Relaxed surfaces of Sn2Ge2Ca5Te3 (P4/mmm)

Miller indices refer to the conventional cell with roughly a = 4.5 Å, c = 17.3 Å. A slab's termination, or an adsorbate's site, needn't be the most stable one. Unless it was free, the lattice is the bulk crystal's, which may come from another functional.

A (001) slab (5 Ca, 2 Ge, 2 Sn and 3 Te atoms), relaxed in r2SCAN with the first 4 atoms held:
12
Lattice="4.4882 0 0 0 4.4882 0 0 0 29.1894" pbc="T T F"
Ca 2.244 2.244 13.733
Ge 0 0 14.035
Sn 2.244 0 16.17
Sn 0 2.244 16.17
Te 0 0 7.448
Ca 2.244 2.244 7.583
Ca 0 0 10.725
Te 2.244 2.244 10.669
Ge 0 0 18.278
Ca 2.244 2.244 18.661
Ca 0 0 21.385
Te 2.244 2.244 21.775

A (001) slab (5 Ca, 2 Ge, 2 Sn and 3 Te atoms), relaxed in r2SCAN with the first 4 atoms held:
12
Lattice="4.4882 0 0 0 4.4882 0 0 0 29.3732" pbc="T T F"
Ge 0 0 12.082
Ca 2.244 2.244 12.383
Ca 0 0 15.349
Te 2.244 2.244 15.456
Ca 2.244 2.244 7.501
Ge 0 0 7.674
Sn 2.244 0 9.92
Sn 0 2.244 9.92
Te 0 0 18.554
Ca 2.244 2.244 18.664
Ca 0 0 21.664
Te 2.244 2.244 21.882

A (110) slab (20 Ca, 8 Ge, 8 Sn and 12 Te atoms), relaxed in r2SCAN with the first 22 atoms held:
48
Lattice="6.3472 0 0 0 17.3191 0 0 0 27.7144" pbc="T T F"
Ge 0 2.135 12.27
Ca 3.174 2.437 12.27
Ca 0 5.403 12.27
Te 3.174 5.51 12.27
Te 0 8.66 12.27
Ca 3.174 8.66 12.27
Te 3.174 11.809 12.27
Ca 0 11.917 12.27
Ca 3.174 14.883 12.27
Ge 0 15.184 12.27
Sn 1.587 0 13.857
Sn 4.76 0 13.857
Ge 3.174 2.135 15.444
Ca 0 2.437 15.444
Ca 3.174 5.403 15.444
Te 0 5.51 15.444
Ca 0 8.66 15.444
Te 3.174 8.66 15.444
Te 0 11.809 15.444
Ca 3.174 11.917 15.444
Ca 0 14.883 15.444
Ge 3.174 15.184 15.444
Sn 4.367 0 7.696
Ge 3.04 2.208 8.625
Ge 3.04 15.112 8.625
Te 0.013 5.528 9.005
Te 3.183 8.66 9.011
Te 0.013 11.791 9.005
Ca 6.328 2.468 9.094
Ca 3.191 5.434 9.149
Ca 3.191 11.885 9.149
Ca 6.328 14.851 9.094
Ca 0.009 8.66 9.192
Sn 2.538 0 10.107
Sn 5.437 0 10.843
Sn 2.264 0 16.871
Sn 5.712 0 17.607
Ca 3.183 8.66 18.522
Ca 3.154 2.468 18.62
Ca 0.017 5.434 18.565
Ca 0.017 11.885 18.565
Ca 3.154 14.851 18.62
Te 3.186 5.528 18.709
Te 0.009 8.66 18.703
Te 3.186 11.791 18.709
Ge 6.213 2.208 19.09
Ge 6.213 15.112 19.09
Sn 1.194 0 20.019

A (111) slab (20 Ca, 8 Ge, 8 Sn and 12 Te atoms), relaxed in r2SCAN with the first 20 atoms held:
48
Lattice="6.3472 0 0 3.1736 17.6075 0 0 0 26.7369" pbc="T T F"
Ca 3.174 4.742 11.221
Te 6.347 4.848 11.24
Te 3.174 7.946 11.808
Ca 6.347 7.946 11.808
Sn 4.76 16.749 11.808
Sn 7.934 16.749 11.808
Te 6.347 11.044 12.375
Ca 3.174 11.149 12.395
Ca 6.347 14.067 12.929
Ge 3.174 14.363 12.984
Ge 6.347 0.956 13.753
Ca 3.174 1.253 13.808
Ca 6.347 4.17 14.342
Te 3.174 4.276 14.362
Ca 3.174 7.374 14.929
Te 6.347 7.374 14.929
Sn 4.76 16.177 14.929
Sn 7.934 16.177 14.929
Te 3.174 10.472 15.497
Ca 6.347 10.577 15.516
Ca 3.174 2.526 7.699
Ge 6.347 2.124 7.795
Te 3.174 5.527 8.024
Ca 6.347 5.333 8.208
Sn 4.765 17.475 8.524
Sn 7.929 17.475 8.524
Te 6.347 8.569 8.62
Ca 3.174 8.575 8.796
Te 3.174 11.707 9.145
Ca 6.347 11.704 9.382
Ca 3.174 14.709 9.897
Ge 6.347 15.003 10.073
Ge 3.174 1.379 10.551
Ca 6.347 1.837 10.85
Ca 3.174 13.482 15.887
Ge 6.347 13.94 16.186
Ge 3.174 0.317 16.664
Ca 6.347 0.61 16.839
Ca 3.174 3.615 17.355
Te 6.347 3.613 17.592
Ca 6.347 6.744 17.941
Te 3.174 6.75 18.117
Sn 4.765 15.452 18.213
Sn 7.929 15.452 18.213
Ca 3.174 9.986 18.528
Te 6.347 9.793 18.713
Ge 3.174 13.196 18.942
Ca 6.347 12.794 19.038
